Relaxed structures: P-6m2 WN(0001) on Pm-3m LiTl(111)

3 cells of WN(0001) on 1 of LiTl(111), with [1-100] along [10-1]; the film is strained by −1.6% and −1.6% in the plane and +1.3% along its normal. The learned potential PET-MAD placed the film on the substrate, for up to three pairs of terminations. DFT then relaxed up to 6 Å on each side of the interface, with the rest of the substrate held and the rest of the film rigid, and the same atoms of each slab alone.

The interface (6 Li, 12 N, 6 Tl and 12 W atoms), relaxed in r2SCAN+rVV10:
36
Lattice="4.8504 0 0 -2.4252 4.2006 0 0 0 35.84" pbc="T T F"
Tl -0.006 2.798 7.02
Li 2.422 1.396 8
Tl 2.42 4.197 8.773
Li -0.005 2.799 9.992
Tl 2.421 1.399 10.826
Li -0.002 0.003 11.867
Tl 0.011 2.804 13.19
Li 2.442 1.401 13.527
Tl 4.831 0.021 14.839
Tl 2.431 1.417 16.374
Li 0.039 2.795 17.787
Li -2.389 4.195 17.81
N 0.846 1.396 18.945
N -1.574 2.796 18.943
N 0.848 4.192 18.943
W -0.776 1.392 20.2
W 1.659 2.786 20.2
W -0.766 4.198 20.201
N 0.845 1.393 21.637
N -1.575 2.796 21.635
N 0.85 4.19 21.635
W -0.772 1.387 23.094
W 1.655 2.788 23.095
W -0.771 4.188 23.094
N 0.849 1.392 24.541
N -1.576 2.792 24.541
N 0.849 4.192 24.541
W -0.762 1.393 26.003
W 1.663 2.793 26.003
W -0.762 4.194 26.003
N 0.854 1.393 27.401
N -1.571 2.793 27.401
N 0.854 4.193 27.401
W -0.763 1.396 28.837
W 1.663 2.796 28.837
W -0.763 4.196 28.837

The strained slab of P-6m2 WN(0001) alone (12 N and 12 W atoms), relaxed in r2SCAN+rVV10:
24
Lattice="4.8504 0 0 -2.4252 4.2006 0 0 0 23.04" pbc="T T F"
N 0.86 1.397 6.616
N -1.565 2.797 6.616
N 0.86 4.198 6.616
W -0.761 1.389 7.762
W 1.664 2.789 7.762
W -0.761 4.189 7.762
N 0.858 1.393 9.28
N -1.567 2.793 9.28
N 0.858 4.193 9.28
W -0.762 1.387 10.684
W 1.663 2.788 10.684
W -0.762 4.188 10.684
N 0.855 1.387 12.128
N -1.571 2.787 12.128
N 0.855 4.187 12.128
W -0.756 1.388 13.591
W 1.669 2.788 13.591
W -0.756 4.188 13.591
N 0.859 1.387 14.989
N -1.566 2.788 14.989
N 0.859 4.188 14.989
W -0.757 1.391 16.424
W 1.668 2.791 16.424
W -0.757 4.191 16.424

The interface (6 Li, 12 N, 6 Tl and 12 W atoms), relaxed in r2SCAN+rVV10:
36
Lattice="4.8504 0 0 -2.4252 4.2006 0 0 0 35.84" pbc="T T F"
Li 2.413 4.195 6.753
Tl -0.008 2.795 7.651
Li 2.419 1.395 8.559
Tl 2.416 4.196 9.566
Li -0.008 2.797 10.605
Tl 2.419 1.396 11.538
Li -2.409 4.186 12.514
Tl 0.042 2.77 13.693
Li 2.467 1.369 14.318
Tl 2.414 4.196 15.48
Tl 2.4 1.405 17.115
Li -0.028 2.802 18.06
N 3.199 0.006 19.198
N 0.795 1.405 19.198
N 3.208 2.787 19.199
W 1.586 0.002 20.442
W 4.017 1.392 20.442
W 1.598 2.802 20.442
N 0.786 1.404 21.882
N 3.213 2.798 21.882
N 0.781 4.2 21.881
W 4.014 1.394 23.333
W 1.59 2.794 23.332
W -0.836 4.194 23.332
N 0.783 1.396 24.775
N 3.208 2.796 24.775
N 0.783 4.196 24.775
W 4.022 1.397 26.238
W 1.597 2.797 26.238
W -0.828 4.197 26.238
N 0.788 1.397 27.636
N 3.213 2.797 27.636
N 0.788 4.197 27.636
W 4.021 1.4 29.071
W 1.596 2.8 29.071
W -0.829 4.2 29.071

The interface (6 Li, 12 N, 6 Tl and 12 W atoms), relaxed in r2SCAN+rVV10:
36
Lattice="4.8504 0 0 -2.4252 4.2006 0 0 0 35.84" pbc="T T F"
Tl -0.006 2.798 6.815
Li 2.422 1.396 7.795
Tl 2.42 4.197 8.568
Li -0.005 2.799 9.787
Tl 2.421 1.399 10.621
Li -0.002 0.003 11.663
Tl -0.057 2.82 12.783
Li 2.364 1.482 13.926
Tl 4.796 0.091 14.393
Tl 1.876 0.594 16.749
Li -0.59 1.983 16.703
Li 1.835 3.365 16.886
W 0.194 0.571 19.232
W 2.622 1.979 19.214
W 0.182 3.361 19.195
N 1.814 0.564 20.675
N -0.623 1.977 20.679
N 1.801 3.358 20.671
W 0.186 0.554 22.097
W 2.61 1.957 22.1
W 0.183 3.358 22.104
N 1.795 0.555 23.549
N -0.623 1.952 23.548
N 1.802 3.356 23.55
W 0.184 0.557 25.007
W 2.609 1.958 25.007
W 0.184 3.358 25.007
N 1.801 0.557 26.397
N -0.624 1.957 26.397
N 1.801 3.357 26.397
W 0.185 0.557 27.926
W 2.611 1.957 27.926
W 0.185 3.358 27.926
N 1.801 0.56 29.075
N -0.624 1.96 29.075
N 1.801 3.36 29.075

The strained slab of P-6m2 WN(0001) alone (12 N and 12 W atoms), relaxed in r2SCAN+rVV10:
24
Lattice="4.8504 0 0 -2.4252 4.2006 0 0 0 23.04" pbc="T T F"
W 0.176 0.576 6.56
W 2.601 1.976 6.56
W 0.176 3.377 6.56
N 1.791 0.574 8.009
N -0.634 1.974 8.009
N 1.791 3.374 8.009
W 0.173 0.571 9.445
W 2.598 1.971 9.444
W 0.173 3.371 9.445
N 1.791 0.573 10.918
N -0.635 1.973 10.918
N 1.791 3.373 10.918
W 0.176 0.576 12.357
W 2.601 1.976 12.357
W 0.176 3.376 12.357
N 1.793 0.576 13.748
N -0.632 1.976 13.748
N 1.793 3.376 13.748
W 0.177 0.576 15.276
W 2.603 1.976 15.276
W 0.177 3.376 15.276
N 1.793 0.578 16.425
N -0.633 1.978 16.425
N 1.792 3.378 16.425
